Relaxed point defects in GaIn3O6 (R3)

Each is one defect in a periodic cell, named by the atoms that it adds and removes. Nearby atoms may have rearranged, and its site needn't be the most stable one. Unless it was free, the lattice is the bulk crystal's, which may come from another functional.

One O vacancy (Ga6In18O35, charge +2), loosely relaxed in r2SCAN:
59
Lattice="-2.6897 7.7644 -4.744 -5.3793 6.2115 4.744 5.3793 6.2115 4.744" pbc="T T T"
In -2.804 7.749 -2.917
O -3.362 9.021 -1.169
O -0.823 4.415 -1.102
O -0.728 11.033 -1.14
O -3.856 12.474 -1.132
In -2.693 10.875 -0.382
In 0.098 6.062 -0.254
Ga -0.002 3.055 0.292
Ga -5.376 12.42 0.261
Ga -0.018 12.404 0.252
Ga -2.84 7.766 0.376
O -1.638 6.394 1.063
O 0.917 7.566 1.114
O -1.947 9.309 1.095
O -4.349 10.976 1.144
O -1.756 12.217 1.144
O 1.059 1.63 1.205
O -1.728 2.902 1.204
O 0.7 4.638 1.229
O -4.516 7.595 1.175
O 1.037 11.035 1.183
O -7.087 12.275 1.227
O -4.694 14.022 1.218
O 0.624 14.013 1.176
In -2.664 13.968 1.948
In -2.683 4.656 1.952
In -5.424 9.335 1.997
In 0.016 9.324 1.95
In -5.279 15.648 2.583
In 0.003 6.22 2.747
In -2.687 10.855 2.682
In 2.674 10.878 2.73
In 0.009 15.541 2.741
O -3.485 5.976 3.589
O 1.892 5.959 3.606
O -0.74 7.974 3.595
O 1.536 9.348 3.601
O -3.855 9.358 3.62
O -0.794 10.638 3.575
O -3.44 12.617 3.601
O 2.048 12.697 3.615
O -1.152 14.02 3.61
O -3.519 15.279 3.616
O -0.737 17.288 3.636
O -3.837 18.663 3.627
O 4.645 7.949 3.661
In -2.687 7.763 4.344
In 2.668 7.764 4.401
In -0.005 12.418 4.358
In -2.687 17.077 4.407
Ga 0.014 9.333 4.989
Ga -2.682 13.982 5.004
O -1.743 9.186 5.848
O 1.012 7.922 5.919
O 0.733 10.946 5.873
O -1.667 12.572 5.898
O -2.005 15.583 5.919
In -2.677 10.906 6.704
In -0.015 12.414 7.448

One O vacancy (Ga6In18O35, charge +1, atomic moments summing to 0.6 μB), relaxed in r2SCAN:
59
Lattice="-2.6897 7.7644 -4.744 -5.3793 6.2115 4.744 5.3793 6.2115 4.744" pbc="T T T"
In -2.756 7.759 -2.878
O -3.386 9.032 -1.153
O -0.808 4.446 -1.12
O -0.725 11.031 -1.143
In 0.014 6.234 -0.364
In -2.682 10.881 -0.374
Ga -5.374 12.413 0.246
Ga -0.01 12.409 0.248
Ga 0 3.115 0.269
Ga -2.827 7.774 0.37
O -1.666 6.4 1.099
O 0.938 7.59 1.143
O -1.959 9.326 1.12
O -4.346 10.979 1.137
O 1.033 1.665 1.178
O -1.728 2.919 1.188
O 0.707 4.714 1.156
O -4.512 7.592 1.174
O 1.032 11.028 1.186
O -1.743 12.223 1.154
O -7.1 12.261 1.196
O -4.666 13.996 1.166
O 0.665 14.016 1.168
In -2.689 4.661 1.949
In -5.415 9.34 1.99
In 0.009 9.323 1.968
In -2.668 13.976 1.954
In 0.012 6.214 2.702
In -2.697 10.864 2.698
In 2.682 10.877 2.722
In -5.377 15.471 2.712
In 0.018 15.538 2.727
O -1.154 4.699 3.589
O -3.49 5.977 3.589
O 1.893 5.955 3.605
O -0.733 7.961 3.604
O 4.636 7.971 3.638
O -3.844 9.347 3.609
O 1.538 9.36 3.615
O -0.809 10.623 3.603
O -3.417 12.625 3.6
O 2.028 12.685 3.622
O -1.129 14.015 3.613
O -3.481 15.277 3.614
O -0.734 17.283 3.623
O -3.839 18.664 3.626
In -2.682 7.76 4.39
In 2.674 7.763 4.392
In -0.007 12.406 4.371
In -2.693 17.072 4.391
Ga -0.003 9.312 5.01
Ga -2.678 13.971 5.005
O 1.033 7.911 5.915
O -1.738 9.109 5.918
O 0.718 10.931 5.889
O -1.67 12.548 5.906
O -1.995 15.579 5.917
In -2.687 10.847 6.696
In -0.024 12.42 7.459

One Ga vacancy (Ga5In18O36, charge -3), loosely relaxed in r2SCAN:
59
Lattice="-2.6897 7.7644 -4.744 -5.3793 6.2115 4.744 5.3793 6.2115 4.744" pbc="T T T"
In -2.686 7.757 -2.574
O -1.008 7.838 -1.268
O -3.592 9.162 -1.26
O -0.794 4.413 -1.151
O -0.754 11.08 -1.149
O -3.816 12.373 -1.073
In -0.139 6.264 -0.306
In -2.687 10.713 -0.28
Ga -0.009 3.102 0.259
Ga -5.37 12.423 0.262
Ga -0.011 12.413 0.258
O 1.016 1.67 1.13
O -1.78 2.952 1.109
O 1.011 10.955 1.087
O -7.123 12.251 1.138
O -4.622 14.05 1.085
O 0.722 14.005 1.136
O 0.732 4.672 1.152
O 0.977 7.592 1.179
O -4.38 11.042 1.209
O -1.733 12.301 1.154
O -1.521 6.243 1.303
O -4.597 7.52 1.295
O -1.974 9.556 1.33
In -0.053 9.288 1.941
In -2.677 4.695 1.955
In -5.325 9.307 1.953
In -2.704 13.973 1.956
In -5.353 15.561 2.647
In 2.699 10.8 2.659
In -0.044 15.548 2.669
In -0.014 6.157 2.754
In -2.654 10.925 2.775
O 1.929 12.474 3.473
O -3.498 5.95 3.627
O 1.887 5.976 3.603
O -0.725 7.967 3.641
O 4.615 7.976 3.638
O 1.528 9.307 3.578
O -3.836 9.382 3.645
O -3.494 12.647 3.615
O -1.165 13.995 3.594
O -3.458 15.321 3.574
O -0.761 17.293 3.594
O -0.747 10.701 3.675
In -2.707 7.762 4.321
In 2.684 7.753 4.393
In 0.137 12.515 4.445
In -2.686 17.104 4.386
Ga 0.001 9.349 4.978
Ga -2.7 13.956 4.984
O 1.01 7.907 5.896
O -1.743 9.15 5.885
O 0.716 10.877 5.944
O -1.715 12.535 5.892
O -1.961 15.561 5.879
In -2.709 10.87 6.689
In -0.023 12.433 7.473
O -1.168 10.901 8.326

One Ga vacancy (Ga5In18O36, charge -2, atomic moments summing to 0.9 μB), loosely relaxed in r2SCAN:
59
Lattice="-2.6897 7.7644 -4.744 -5.3793 6.2115 4.744 5.3793 6.2115 4.744" pbc="T T T"
In -2.686 7.762 -2.603
O -1.022 7.841 -1.26
O -3.585 9.159 -1.26
O -0.795 4.419 -1.141
O -0.755 11.078 -1.143
O -3.822 12.391 -1.084
In -0.121 6.269 -0.319
In -2.696 10.731 -0.307
Ga -0.008 3.105 0.262
Ga -5.374 12.425 0.263
Ga -0.007 12.41 0.261
O 1.017 1.676 1.131
O -1.772 2.945 1.12
O 1.014 10.96 1.103
O -7.122 12.251 1.142
O -4.628 14.045 1.092
O 0.72 14.002 1.14
O 0.724 4.688 1.155
O 0.978 7.583 1.183
O -4.365 11.04 1.202
O -1.739 12.268 1.158
O -1.529 6.239 1.29
O -4.598 7.538 1.273
O -1.963 9.535 1.311
In -2.688 4.676 1.959
In -5.342 9.328 1.959
In -0.021 9.288 1.951
In -2.705 13.969 1.957
In 2.699 10.81 2.668
In -0.048 15.54 2.673
In -5.351 15.563 2.652
In -0.006 6.167 2.76
In -2.667 10.923 2.779
O 1.925 12.492 3.48
O -3.496 5.955 3.617
O 1.89 5.972 3.611
O -0.729 7.969 3.632
O 4.62 7.978 3.628
O 1.533 9.314 3.592
O -3.838 9.38 3.637
O -3.486 12.646 3.621
O -1.166 13.989 3.594
O -3.461 15.315 3.58
O -0.757 17.29 3.598
O -3.858 18.662 3.586
O -0.759 10.684 3.657
In -2.706 7.763 4.334
In 2.687 7.753 4.397
In 0.117 12.495 4.424
In -2.686 17.1 4.388
Ga -0.002 9.34 4.984
Ga -2.695 13.963 4.988
O 1.008 7.9 5.897
O -1.746 9.154 5.883
O 0.709 10.889 5.935
O -1.694 12.542 5.893
O -1.964 15.564 5.884
In -2.706 10.871 6.695
In -0.022 12.426 7.481

One In vacancy (Ga6In17O36, charge -3), loosely relaxed in r2SCAN:
59
Lattice="-2.6897 7.7644 -4.744 -5.3793 6.2115 4.744 5.3793 6.2115 4.744" pbc="T T T"
In -2.518 7.842 -2.732
O -0.778 4.462 -1.151
O -3.831 12.376 -1.202
O -3.53 9.085 -1.121
O -1.219 7.791 -1.049
O -0.69 11.152 -1.009
In 0.008 6.305 -0.378
In -2.602 10.834 -0.396
Ga -0.016 3.153 0.22
Ga -2.673 7.743 0.246
Ga -5.382 12.362 0.211
Ga -0.035 12.448 0.302
O 0.91 1.769 1.088
O -1.781 2.951 1.114
O -4.338 10.959 1.118
O -7.131 12.227 1.132
O -4.682 13.875 1.079
O 0.718 4.724 1.156
O -1.659 6.328 1.188
O -4.424 7.565 1.15
O 0.973 7.559 1.223
O -2 9.359 1.183
O 1.033 11.028 1.204
O -1.795 12.325 1.216
O 0.779 14.035 1.165
In -0.002 9.305 1.887
In -2.7 4.665 1.961
In -5.344 9.312 1.953
In -2.867 14.073 2.044
In -0.008 6.196 2.729
In -2.683 10.87 2.694
In 2.701 10.892 2.681
In -0.002 15.504 2.676
O 4.609 7.993 3.544
O -0.76 10.644 3.53
O -3.48 5.995 3.594
O 1.888 6.004 3.614
O -0.767 7.958 3.591
O -3.815 9.335 3.595
O 1.552 9.348 3.583
O -3.408 12.577 3.649
O 1.93 12.606 3.604
O -1.123 14.001 3.619
O -0.783 17.262 3.581
O -3.812 18.71 3.631
O -3.461 15.208 3.731
In -2.783 17.031 4.343
In 2.696 7.757 4.382
In -0.011 12.412 4.381
In -2.691 7.762 4.654
Ga 0.02 9.323 4.939
Ga -2.668 13.97 5.03
O -1.625 9.203 5.834
O 1.024 7.89 5.895
O 0.737 10.922 5.874
O -1.669 12.507 5.92
O -1.943 15.574 5.945
In -2.7 10.694 6.784
In 0.005 12.429 7.454

One In vacancy (Ga6In17O36, charge -2, atomic moments summing to 0.9 μB), relaxed in r2SCAN:
59
Lattice="-2.6897 7.7644 -4.744 -5.3793 6.2115 4.744 5.3793 6.2115 4.744" pbc="T T T"
In -2.547 7.849 -2.757
O -3.831 12.388 -1.198
O -0.784 4.454 -1.132
O -1.238 7.761 -1.06
O -3.521 9.084 -1.123
O -0.724 11.165 -1.034
In 0.018 6.27 -0.363
In -2.664 10.843 -0.366
Ga -0.018 3.144 0.226
Ga -5.392 12.372 0.216
Ga -2.689 7.755 0.27
Ga -0.014 12.45 0.331
O 0.916 1.759 1.079
O -1.777 2.94 1.126
O -4.35 10.973 1.136
O -7.136 12.238 1.146
O -4.672 13.884 1.072
O 0.726 4.714 1.171
O -1.656 6.34 1.181
O -4.426 7.572 1.153
O 0.97 7.565 1.203
O -1.986 9.367 1.166
O 1.03 11.015 1.185
O -1.78 12.3 1.204
O 0.767 14.034 1.167
In -0.001 9.299 1.916
In -2.697 4.668 1.956
In -5.354 9.312 1.964
In -2.848 14.059 2.027
In -0.011 6.199 2.725
In -2.68 10.865 2.71
In 2.705 10.889 2.687
In -0.009 15.506 2.684
O 4.598 7.983 3.548
O -0.753 10.652 3.534
O -3.486 5.989 3.592
O 1.887 5.954 3.62
O -0.756 7.955 3.593
O -3.82 9.338 3.596
O 1.556 9.345 3.585
O -3.414 12.589 3.643
O 1.95 12.619 3.604
O -1.122 13.996 3.616
O -0.765 17.268 3.59
O -3.828 18.691 3.624
O -3.43 15.224 3.708
In -2.749 17.044 4.348
In 2.688 7.751 4.386
In -0.002 12.417 4.389
In -2.691 7.76 4.635
Ga 0.024 9.322 4.941
Ga -2.664 13.979 5.025
O -1.634 9.206 5.816
O 1.027 7.885 5.893
O 0.733 10.924 5.873
O -1.667 12.528 5.916
O -1.95 15.582 5.945
In -2.674 10.725 6.734
In 0.006 12.429 7.46

One interstitial O atom (Ga6In18O37, charge -2), loosely relaxed in r2SCAN:
61
Lattice="-2.6897 7.7644 -4.744 -5.3793 6.2115 4.744 5.3793 6.2115 4.744" pbc="T T T"
O -1.424 9.663 -3.292
In -2.717 7.923 -2.942
In 0.051 9.284 -1.887
O -3.483 9.094 -1.157
O -0.817 4.322 -1.075
O -1.152 7.761 -1.096
O -3.819 12.461 -1.104
O -0.713 11.079 -1.014
In 0.017 6.177 -0.328
In -2.694 10.864 -0.318
O -0.396 1.233 -0.148
Ga -2.684 7.748 0.225
Ga -5.378 12.448 0.271
Ga -0.057 12.432 0.339
Ga 0.04 3.061 0.4
O -1.753 2.962 1.236
O 0.703 4.707 1.215
O -1.624 6.36 1.179
O -4.412 7.595 1.164
O 1.015 7.589 1.212
O -1.979 9.341 1.172
O -4.378 10.983 1.151
O 1.01 11.029 1.191
O -1.791 12.224 1.235
O -7.122 12.371 1.163
O -4.645 14.012 1.186
O 0.548 13.933 1.365
In -2.697 4.705 1.977
In -5.418 9.33 1.954
In 0.017 9.314 1.977
In -2.688 13.975 2.084
In 2.698 10.926 2.693
In 0.02 6.221 2.76
In -2.708 10.831 2.762
In -0.04 15.542 2.75
O -3.521 12.571 3.518
O -3.451 6.017 3.6
O -0.731 7.964 3.631
O -3.883 9.29 3.64
O -0.771 10.586 3.559
O 1.953 12.634 3.629
O -0.734 17.343 3.601
O 1.879 5.954 3.676
O 1.574 9.369 3.653
O -3.467 15.308 3.657
O -1.162 14.055 3.777
In -2.719 17.172 4.32
In 2.824 7.754 4.372
In 0.008 12.384 4.377
In -2.666 7.77 4.495
Ga 0.061 9.308 5.023
Ga -2.496 14.008 5.376
O -1.756 12.214 5.6
O -1.959 15.9 5.772
O 1.044 7.879 5.939
O 0.721 10.933 5.934
O -1.634 9.122 5.954
In -2.693 10.788 6.76
O -1.536 14.054 7.205
In -0.04 12.536 7.507
O -1.177 10.968 8.375

One interstitial O atom (Ga6In18O37, charge -1, atomic moments summing to 0.9 μB), loosely relaxed in r2SCAN:
61
Lattice="-2.6897 7.7644 -4.744 -5.3793 6.2115 4.744 5.3793 6.2115 4.744" pbc="T T T"
O -1.486 9.616 -3.315
In -2.706 7.854 -2.874
In 0.05 9.298 -1.921
O -0.798 4.351 -1.074
O -1.154 7.776 -1.114
O -3.489 9.086 -1.129
O -3.82 12.462 -1.11
O -0.704 11.075 -1.041
In -0.009 6.187 -0.334
In -2.68 10.868 -0.336
O -0.345 1.235 -0.191
Ga -2.681 7.756 0.244
Ga -5.375 12.444 0.267
Ga -0.025 12.418 0.323
Ga 0.039 3.092 0.383
O -1.747 2.954 1.229
O 0.718 4.723 1.207
O -1.643 6.36 1.183
O -4.42 7.593 1.157
O 0.966 7.595 1.181
O -1.986 9.351 1.183
O -4.352 11.019 1.176
O 1.028 11.001 1.189
O -1.771 12.214 1.211
O -7.115 12.292 1.177
O -4.657 14.015 1.188
O 0.578 13.947 1.336
In -5.379 9.351 1.928
In -2.695 4.691 1.984
In 0.002 9.314 1.993
In -2.677 13.971 1.976
In 0.011 6.232 2.747
In 2.705 10.857 2.71
In -2.703 10.861 2.756
In -0.028 15.542 2.772
O -3.458 5.997 3.609
O -0.752 7.969 3.642
O -3.88 9.32 3.633
O -0.797 10.616 3.6
O -3.471 12.629 3.593
O 1.972 12.621 3.612
O -1.159 14.005 3.647
O -3.449 15.294 3.619
O -0.734 17.318 3.628
O -3.854 18.704 3.641
O 1.87 5.96 3.676
O 1.542 9.358 3.656
In 0.021 12.408 4.371
In -2.701 17.135 4.375
In 2.743 7.743 4.468
In -2.698 7.774 4.479
Ga 0.023 9.33 5.023
Ga -2.657 13.967 5.039
O -1.704 12.41 5.75
O -1.974 15.688 5.788
O 1.031 7.912 5.943
O 0.716 10.939 5.931
O -1.68 9.143 5.955
In -2.685 10.844 6.758
In -0.029 12.485 7.472
O -1.381 14.178 7.533

One interstitial Ga atom (Ga7In18O36, charge +3), loosely relaxed in r2SCAN:
61
Lattice="-2.6897 7.7644 -4.744 -5.3793 6.2115 4.744 5.3793 6.2115 4.744" pbc="T T T"
In -2.696 7.745 -2.768
O -0.762 4.471 -1.272
O -3.424 9.387 -1.318
O -1.03 10.976 -1.34
O -1.183 7.818 -1.119
In -0.022 6.226 -0.355
Ga -0.027 3.091 -0.184
In -2.649 10.879 0.098
Ga -2.623 7.695 0.318
Ga -5.474 12.418 0.308
Ga 0.049 12.517 0.343
O 0.902 1.746 1.123
O -1.601 3 1.119
O 0.734 4.541 1.112
O -4.393 7.591 1.097
O 0.974 11.013 1.136
O -4.67 13.992 1.142
O -1.617 6.295 1.186
O 0.944 7.55 1.2
O -4.389 11.093 1.247
O -7.185 12.244 1.151
O 0.727 14.105 1.182
O -1.981 9.274 1.273
O -1.644 12.267 1.309
In -5.401 9.309 1.741
In -2.722 4.658 1.959
In 0.023 9.314 2.003
In -2.69 13.986 1.994
Ga 0.006 3.106 2.282
In 0.022 6.242 2.732
In 2.671 10.883 2.696
In -5.354 15.495 2.716
In -0.045 15.525 2.735
In -2.688 10.864 2.96
O -0.924 4.485 3.414
O 4.563 7.964 3.455
O -3.841 9.238 3.477
O -3.448 5.957 3.621
O 1.564 9.382 3.647
O 1.963 12.678 3.615
O -3.501 15.274 3.613
O -0.715 17.307 3.641
O -3.888 18.659 3.636
O 1.89 5.913 3.651
O -0.693 7.957 3.66
O -0.772 10.605 3.669
O -3.445 12.639 3.664
O -1.154 14.023 3.651
In 2.661 7.75 4.363
In -2.646 7.751 4.388
In 0.009 12.425 4.385
In -2.715 17.071 4.364
Ga 0.009 9.315 5.045
Ga -2.699 13.968 5.037
O 1.061 7.918 5.935
O -1.764 9.109 5.923
O 0.699 10.919 5.946
O -1.651 12.554 5.907
O -2.027 15.596 5.882
In -2.641 10.883 6.718
In 0.013 12.407 7.454

One interstitial Ga atom (Ga7In18O36, charge +1), loosely relaxed in r2SCAN:
61
Lattice="-2.6897 7.7644 -4.744 -5.3793 6.2115 4.744 5.3793 6.2115 4.744" pbc="T T T"
In -2.647 7.771 -2.773
O -0.787 4.384 -1.164
O -1.138 7.83 -1.135
O -3.473 9.084 -1.138
O -3.854 12.469 -1.142
O -0.639 11.018 -0.9
O 1.585 12.566 -0.836
In -2.688 10.885 -0.491
In -0.058 6.218 -0.374
Ga -0.074 3.082 0.299
Ga -2.678 7.793 0.265
Ga -5.403 12.39 0.264
Ga 0.002 12.438 0.666
O 0.503 4.699 1.126
O -1.921 9.375 1.111
O -4.381 10.932 1.079
O 1.04 1.713 1.181
O -1.785 2.916 1.197
O -1.688 6.386 1.167
O -4.371 7.638 1.219
O 0.976 7.563 1.165
O -7.109 12.228 1.224
O -1.801 12.279 1.195
O -4.671 13.926 1.212
O 1.013 11 1.348
O 0.717 14.054 1.308
In -2.696 4.688 1.955
In -5.418 9.294 1.982
In 0.004 9.255 2.003
In -2.713 14.023 2.005
In -2.728 10.834 2.433
In 0.036 6.178 2.662
In -5.367 15.548 2.683
Ga 2.75 4.681 2.814
In 2.69 10.878 2.792
In -0.01 15.562 2.781
O -3.513 5.954 3.631
O -0.688 7.929 3.571
O -1.179 14.034 3.601
O -0.78 17.314 3.62
O 4.664 7.967 3.667
O -3.704 9.434 3.722
O 1.52 9.351 3.665
O -0.966 10.686 3.721
O -3.398 12.443 3.722
O 1.964 12.648 3.651
O -3.508 15.28 3.673
O 1.826 5.963 3.833
In -2.636 7.679 4.372
In 0.03 12.485 4.41
In 2.701 7.766 4.453
In -2.692 17.081 4.469
Ga 0.069 9.248 5.046
Ga -2.669 14.052 5.049
In -2.679 10.849 5.213
O -1.623 8.894 5.862
O 0.692 10.917 5.919
O -1.535 12.772 5.901
O 1.072 7.886 5.959
O -2.011 15.627 5.955
In -0.004 12.425 7.442

One interstitial In atom (Ga6In19O36, charge +3), loosely relaxed in r2SCAN:
61
Lattice="-2.6897 7.7644 -4.744 -5.3793 6.2115 4.744 5.3793 6.2115 4.744" pbc="T T T"
In -2.702 7.657 -2.799
O -0.769 4.471 -1.3
O -3.486 9.244 -1.177
O -0.904 10.964 -1.193
O -3.689 12.325 -1.195
O -1.199 7.806 -1.145
In -0.042 6.226 -0.373
Ga -0.067 3.086 -0.24
In -2.641 10.854 0.169
Ga -2.658 7.695 0.277
Ga -5.428 12.396 0.261
Ga 0.037 12.458 0.307
O -1.693 2.987 1.049
O 0.774 4.584 1.045
O 0.932 1.631 1.076
O -4.408 7.543 1.098
O 0.995 10.992 1.136
O -7.148 12.197 1.119
O -4.668 13.972 1.137
O -1.635 6.277 1.169
O 0.925 7.551 1.185
O 0.72 14.072 1.162
O -1.998 9.23 1.302
O -4.39 11.072 1.273
O -1.623 12.24 1.338
In -5.405 9.282 1.696
In -2.771 4.656 1.931
In 0.009 9.312 1.995
In -2.697 13.948 1.979
In 0.002 3.072 2.328
In -0.005 6.254 2.716
In 2.667 10.833 2.674
In -5.331 15.456 2.707
In -0.073 15.47 2.715
In -2.722 10.838 3.018
O 4.523 7.957 3.427
O -3.869 9.194 3.462
O -3.466 5.931 3.595
O 1.862 5.886 3.624
O 1.538 9.354 3.634
O 1.959 12.621 3.599
O -1.167 13.987 3.648
O -3.483 15.261 3.599
O -0.704 17.27 3.601
O -3.873 18.66 3.63
O -0.717 7.95 3.661
O -0.795 10.581 3.669
O -3.463 12.635 3.652
In 2.628 7.714 4.346
In -2.7 17.062 4.346
In -2.665 7.714 4.377
In 0.001 12.395 4.368
Ga -0.014 9.284 5.038
Ga -2.712 13.954 5.026
O 1.036 7.88 5.918
O -1.794 9.093 5.919
O 0.655 10.889 5.936
O -1.66 12.549 5.894
O -2.027 15.573 5.862
In -2.617 10.884 6.715
In 0.004 12.411 7.446

One interstitial In atom (Ga6In19O36, charge +1), loosely relaxed in r2SCAN:
61
Lattice="-2.6897 7.7644 -4.744 -5.3793 6.2115 4.744 5.3793 6.2115 4.744" pbc="T T T"
In -2.689 7.679 -2.807
O -0.762 4.48 -1.284
O -0.866 11.004 -1.159
O -3.688 12.363 -1.16
O -1.184 7.828 -1.146
O -3.472 9.245 -1.144
In -0.036 6.244 -0.369
Ga -0.053 3.086 -0.228
In -2.63 10.876 0.198
Ga -2.653 7.726 0.274
Ga -5.405 12.425 0.261
Ga 0.043 12.47 0.299
O 0.777 4.61 1.049
O 0.918 1.67 1.06
O -1.698 2.994 1.068
O -4.399 7.552 1.107
O 1.016 11.021 1.143
O -7.128 12.215 1.124
O -4.665 14.007 1.149
O -1.632 6.309 1.17
O 0.939 7.58 1.19
O 0.724 14.085 1.166
O -1.983 9.244 1.317
O -4.385 11.11 1.294
O -1.603 12.264 1.358
In -5.392 9.306 1.692
In -2.764 4.681 1.929
In 0.023 9.341 1.995
In -2.688 13.972 1.977
In 0.01 3.103 2.355
In 0 6.283 2.724
In 2.68 10.854 2.685
In -5.315 15.489 2.725
In -0.057 15.491 2.725
In -2.715 10.866 3.053
O 4.519 7.982 3.422
O -3.863 9.207 3.458
O 1.873 5.912 3.627
O -3.458 5.953 3.602
O 1.548 9.375 3.643
O 1.969 12.642 3.598
O -3.462 15.292 3.607
O -0.692 17.293 3.609
O -3.855 18.686 3.631
O -0.707 7.981 3.67
O -0.775 10.604 3.677
O -3.457 12.679 3.659
O -1.156 14.011 3.658
In -2.655 7.736 4.382
In 2.634 7.735 4.358
In 0.013 12.42 4.369
In -2.683 17.091 4.351
Ga -0.005 9.31 5.044
Ga -2.702 13.984 5.026
O 1.04 7.908 5.928
O -1.783 9.118 5.921
O 0.658 10.911 5.942
O -1.65 12.582 5.893
O -2.024 15.597 5.871
In -2.608 10.916 6.71
In 0.015 12.438 7.453

One interstitial In atom (Ga6In19O36, charge +2, atomic moments summing to 0.8 μB), loosely relaxed in r2SCAN:
61
Lattice="-2.6897 7.7644 -4.744 -5.3793 6.2115 4.744 5.3793 6.2115 4.744" pbc="T T T"
In -2.69 7.68 -2.801
O -0.76 4.481 -1.282
O -3.471 9.257 -1.155
O -0.88 10.996 -1.17
O -3.684 12.358 -1.169
O -1.185 7.828 -1.145
In -0.035 6.244 -0.368
Ga -0.052 3.088 -0.227
In -2.63 10.875 0.192
Ga -2.651 7.723 0.278
Ga -5.409 12.424 0.263
Ga 0.044 12.476 0.304
O 0.921 1.669 1.066
O -1.693 3 1.069
O 0.78 4.611 1.055
O -4.399 7.56 1.106
O 1.011 11.02 1.143
O -7.131 12.218 1.126
O -4.663 14.004 1.147
O -1.628 6.304 1.173
O 0.936 7.578 1.189
O 0.727 14.09 1.167
O -1.983 9.247 1.313
O -4.383 11.103 1.289
O -1.607 12.265 1.352
In -5.394 9.306 1.701
In -2.763 4.681 1.933
In 0.023 9.34 1.998
In -2.687 13.973 1.98
In 0.01 3.104 2.349
In 0.003 6.282 2.723
In 2.68 10.856 2.684
In -5.316 15.486 2.722
In -0.059 15.493 2.723
In -2.714 10.865 3.042
O 4.524 7.979 3.427
O -3.86 9.213 3.463
O 1.873 5.911 3.628
O -3.457 5.955 3.602
O 1.549 9.377 3.642
O 1.97 12.644 3.602
O -3.466 15.289 3.607
O -0.692 17.295 3.609
O -3.86 18.683 3.632
O -0.706 7.978 3.669
O -0.78 10.605 3.677
O -3.457 12.67 3.658
O -1.157 14.011 3.655
In -2.654 7.737 4.382
In 2.635 7.736 4.357
In 0.012 12.421 4.37
In -2.685 17.089 4.353
Ga -0.004 9.31 5.044
Ga -2.702 13.982 5.028
O 1.042 7.907 5.926
O -1.786 9.117 5.924
O 0.661 10.913 5.942
O -1.65 12.578 5.895
O -2.02 15.597 5.871
In -2.608 10.913 6.714
In 0.014 12.435 7.452

O in place of one Ga atom (Ga5In18O37, charge +1, atomic moments summing to 1.7 μB), loosely relaxed in r2SCAN:
60
Lattice="-2.6897 7.7644 -4.744 -5.3793 6.2115 4.744 5.3793 6.2115 4.744" pbc="T T T"
In -2.718 7.781 -2.68
O -1.005 7.736 -1.337
O -3.513 9.2 -1.284
O -0.783 4.454 -1.106
O -0.778 11.067 -1.135
In 0.027 6.235 -0.359
In -2.756 10.87 -0.437
Ga -0.019 3.113 0.276
Ga -5.408 12.435 0.268
Ga -0.002 12.391 0.266
O -2.391 7.773 0.718
O 1.034 1.706 1.136
O -1.776 2.998 1.139
O 1.004 10.956 1.12
O -1.773 12.142 1.149
O -7.128 12.252 1.144
O -4.645 14.016 1.131
O 0.651 4.753 1.187
O -1.693 6.615 1.243
O -4.685 7.533 1.224
O 0.958 7.559 1.176
O -1.921 9.019 1.209
O -4.308 11.004 1.155
O 0.691 14.003 1.152
In -2.767 4.637 2
In 0.119 9.295 2.032
In -5.386 9.362 1.972
In -2.679 13.962 1.952
In 2.721 10.85 2.69
In -0.023 15.521 2.716
In -5.345 15.589 2.668
In 0.071 6.229 2.796
In -2.702 10.923 2.76
O 1.867 12.529 3.437
O -1.188 4.752 3.56
O -3.512 5.982 3.574
O 1.925 5.96 3.643
O -0.725 7.964 3.638
O 4.632 8 3.634
O 1.563 9.339 3.637
O -3.828 9.375 3.58
O -0.806 10.606 3.565
O -3.424 12.657 3.62
O -1.165 13.985 3.592
O -3.481 15.297 3.605
O -0.739 17.285 3.634
O -3.869 18.638 3.597
In -2.71 7.765 4.368
In 2.704 7.766 4.426
In 0.043 12.419 4.356
In -2.69 17.084 4.391
Ga -0.001 9.315 5.017
Ga -2.67 13.989 4.992
O 1.022 7.898 5.921
O -1.754 9.158 5.886
O 0.687 10.915 5.9
O -1.684 12.55 5.891
O -1.98 15.576 5.915
In -2.714 10.873 6.698
In -0.067 12.416 7.506

O in place of one Ga atom (Ga5In18O37, charge -1), loosely relaxed in r2SCAN:
60
Lattice="-2.6897 7.7644 -4.744 -5.3793 6.2115 4.744 5.3793 6.2115 4.744" pbc="T T T"
In -2.685 7.767 -2.596
O -1.001 7.826 -1.304
O -3.58 9.18 -1.286
O -0.783 4.443 -1.136
O -0.765 11.07 -1.148
O -3.847 12.44 -1.139
In -0.07 6.287 -0.371
In -2.725 10.789 -0.409
Ga -0.008 3.111 0.266
Ga -5.383 12.428 0.251
Ga -0.004 12.401 0.253
O 1.028 1.697 1.12
O -1.78 2.987 1.113
O 0.995 10.944 1.089
O -7.113 12.241 1.134
O -4.606 14.03 1.067
O 0.701 13.996 1.142
O 0.69 4.718 1.155
O -4.639 7.572 1.245
O 0.968 7.587 1.168
O -1.984 9.214 1.222
O -4.319 11.005 1.164
O -1.756 12.15 1.154
O -1.549 6.367 1.267
O -2.595 7.861 1.256
In -2.684 13.943 1.938
In -2.713 4.677 1.965
In 0.07 9.296 2.006
In -5.389 9.357 1.97
In -5.332 15.567 2.638
In 2.711 10.829 2.668
In -0.059 15.536 2.67
In 0.026 6.192 2.762
In -2.688 10.918 2.776
O 1.906 12.498 3.462
O -3.505 5.968 3.578
O 1.894 5.964 3.622
O -0.728 7.977 3.615
O 4.625 7.996 3.627
O 1.555 9.325 3.615
O -3.828 9.38 3.599
O -0.778 10.646 3.591
O -3.462 12.652 3.606
O -1.166 13.981 3.581
O -3.448 15.309 3.567
O -0.751 17.293 3.6
O -3.867 18.654 3.578
In -2.712 7.759 4.334
In 2.706 7.749 4.408
In 0.096 12.474 4.385
In -2.688 17.098 4.379
Ga 0 9.334 4.992
Ga -2.688 13.967 4.974
O 1.009 7.891 5.89
O -1.745 9.159 5.872
O 0.706 10.912 5.903
O -1.697 12.544 5.881
O -1.986 15.57 5.891
In -2.716 10.875 6.682
In -0.049 12.435 7.477
